Relaxed structures: In0.125Al0.5Ga0.375N/Al0.375Ga0.625N on GaN(0001)

Each layer is strained to the substrate's lattice, and an alloy is one quasirandom cell.

A superlattice of the two layers (Al20Ga25In3N48), relaxed in r2SCAN:
96
Lattice="6.364 0 0 -3.182 5.5114 0 0 0 30.7298" pbc="T T T"
N 0.038 3.639 0.598
N 4.787 0.92 0.669
N 1.585 0.958 0.668
N 3.153 3.652 0.703
Al -0.003 1.842 1.249
Al 3.192 1.813 1.228
Al 1.57 4.598 1.223
Ga -1.561 4.59 1.25
N 3.197 1.721 3.093
N 1.463 4.626 3.097
N -0.009 1.876 3.16
N -1.461 4.616 3.201
Ga 1.598 0.936 3.786
Ga 4.77 0.902 3.817
Al 0.028 3.67 3.8
In 3.158 3.662 3.843
N 1.597 1.034 5.733
N 0.145 3.642 5.701
N 4.776 0.872 5.819
N 3.062 3.64 5.959
Ga 0.009 1.85 6.433
Ga 3.181 1.817 6.491
In -1.545 4.603 6.491
Al 1.572 4.588 6.476
N -0.008 1.842 8.43
N 1.527 4.619 8.392
N 3.17 1.785 8.461
N -1.563 4.616 8.617
Al 4.771 0.916 9.026
Al 1.572 0.939 9.07
Al 0.008 3.663 9.062
Ga 3.145 3.67 9.059
N 4.779 0.92 10.933
N 1.573 0.979 10.95
N 0.045 3.64 10.939
N 3.131 3.656 11.024
Al 3.18 1.813 11.533
Ga -1.57 4.607 11.528
Al 1.562 4.609 11.55
Al -0.008 1.841 11.561
N 3.181 1.719 13.403
N 1.452 4.634 13.426
N -0.008 1.88 13.471
N -1.465 4.63 13.471
Ga 1.588 0.922 14.118
Ga 4.766 0.916 14.118
Al 0 3.68 14.106
In 3.17 3.674 14.121
N 0.001 3.633 16.025
N 1.555 0.938 16.096
N 4.808 0.936 16.092
N 3.18 3.676 16.237
Al -0.002 1.849 16.697
Ga 3.183 1.818 16.742
Ga -1.565 4.594 16.737
Ga 1.563 4.596 16.74
N -0.003 1.887 18.613
N 3.185 1.829 18.682
N -1.544 4.575 18.695
N 1.543 4.579 18.69
Ga 1.58 0.925 19.275
Ga 4.784 0.922 19.29
Al 0.003 3.669 19.294
Ga 3.179 3.678 19.277
N 1.589 0.923 21.219
N 4.777 0.882 21.243
N 0.038 3.69 21.196
N 3.148 3.694 21.239
Ga 0.001 1.842 21.847
Ga -1.587 4.591 21.834
Al 1.59 4.592 21.834
Ga 3.184 1.838 21.852
N 1.625 4.614 23.735
N 0.003 1.799 23.793
N 3.184 1.835 23.818
N -1.619 4.615 23.79
Al 3.18 3.679 24.349
Al 1.592 0.92 24.373
Al 4.778 0.913 24.36
Ga 0.008 3.677 24.368
N 3.182 3.679 26.237
N 1.557 0.937 26.266
N 4.812 0.934 26.257
N 0.004 3.637 26.311
Al 0.002 1.833 26.884
Ga 3.186 1.838 26.875
Ga -1.593 4.595 26.897
Ga 1.598 4.596 26.898
N 3.186 1.838 28.825
N 0.002 1.874 28.781
N -1.558 4.572 28.857
N 1.563 4.574 28.851
Ga 1.582 0.925 29.442
Ga 4.788 0.924 29.443
Al 0.005 3.661 29.431
Ga 3.184 3.674 29.468

A superlattice of the two layers (Al18Ga26In4N48), relaxed in r2SCAN:
96
Lattice="6.364 0 0 -3.182 5.5114 0 0 0 30.7298" pbc="T T T"
N 1.463 4.628 0.544
N 3.198 1.726 0.599
N -1.458 4.618 0.648
N -0.007 1.877 0.669
Ga 1.599 0.93 1.259
Ga 4.772 0.897 1.285
Al 0.03 3.679 1.262
In 3.16 3.676 1.3
N 1.6 1.031 3.197
N 0.15 3.647 3.156
N 4.782 0.87 3.279
N 3.065 3.642 3.412
Ga 3.185 1.818 3.938
Ga 0.013 1.852 3.881
In -1.542 4.601 3.944
Al 1.577 4.588 3.931
N 1.532 4.618 5.838
N -0.002 1.843 5.87
N 3.175 1.786 5.902
N -1.557 4.616 6.061
Al 1.578 0.938 6.508
Al 4.777 0.917 6.457
Al 0.012 3.663 6.5
Ga 3.151 3.671 6.497
N 4.787 0.92 8.352
N 1.58 0.976 8.384
N 0.05 3.639 8.371
N 3.14 3.656 8.452
Al -0.007 1.838 8.981
Al 3.192 1.812 8.95
Ga -1.564 4.603 8.962
Al 1.571 4.612 8.963
N 3.2 1.719 10.811
N 1.463 4.64 10.824
N -0.013 1.875 10.882
N -1.461 4.624 10.91
Ga 1.597 0.938 11.502
Ga 4.77 0.908 11.542
Al 0.026 3.675 11.505
In 3.16 3.666 11.538
N 1.595 1.036 13.444
N 0.145 3.645 13.396
N 4.779 0.874 13.532
N 3.064 3.648 13.647
Ga 0.009 1.859 14.129
Ga 3.182 1.827 14.177
In -1.543 4.602 14.189
Al 1.572 4.584 14.171
N 3.173 1.825 16.129
N -0.01 1.886 16.116
N 1.525 4.572 16.08
N -1.562 4.569 16.305
Ga 4.769 0.907 16.74
Ga 1.575 0.935 16.777
Al 0.01 3.668 16.789
Ga 3.144 3.668 16.758
N 1.586 0.928 18.709
N 4.77 0.873 18.696
N 0.045 3.685 18.681
N 3.131 3.686 18.715
Ga -0.009 1.836 19.315
Ga 3.183 1.834 19.323
Ga -1.593 4.586 19.288
Al 1.586 4.591 19.314
N -1.625 4.612 21.244
N 1.621 4.616 21.204
N -0.005 1.796 21.254
N 3.182 1.833 21.28
Al 1.587 0.917 21.824
Al 4.773 0.913 21.824
Ga 0.001 3.675 21.819
Al 3.177 3.677 21.804
N 1.554 0.937 23.713
N 4.809 0.935 23.712
N 3.179 3.678 23.685
N 0.001 3.636 23.756
Al 0 1.834 24.329
Ga 3.182 1.839 24.321
Ga -1.596 4.594 24.337
Ga 1.595 4.594 24.338
N 0.001 1.878 26.221
N 3.184 1.842 26.267
N -1.559 4.572 26.287
N 1.562 4.573 26.283
Ga 1.58 0.923 26.867
Ga 4.787 0.922 26.867
Al 0.003 3.666 26.861
Ga 3.183 3.68 26.899
N 1.583 0.92 28.809
N 4.791 0.882 28.809
N 0.038 3.684 28.754
N 3.154 3.697 28.861
Ga -0.002 1.848 29.435
Ga 3.195 1.818 29.406
Ga -1.56 4.592 29.427
Al 1.57 4.599 29.4
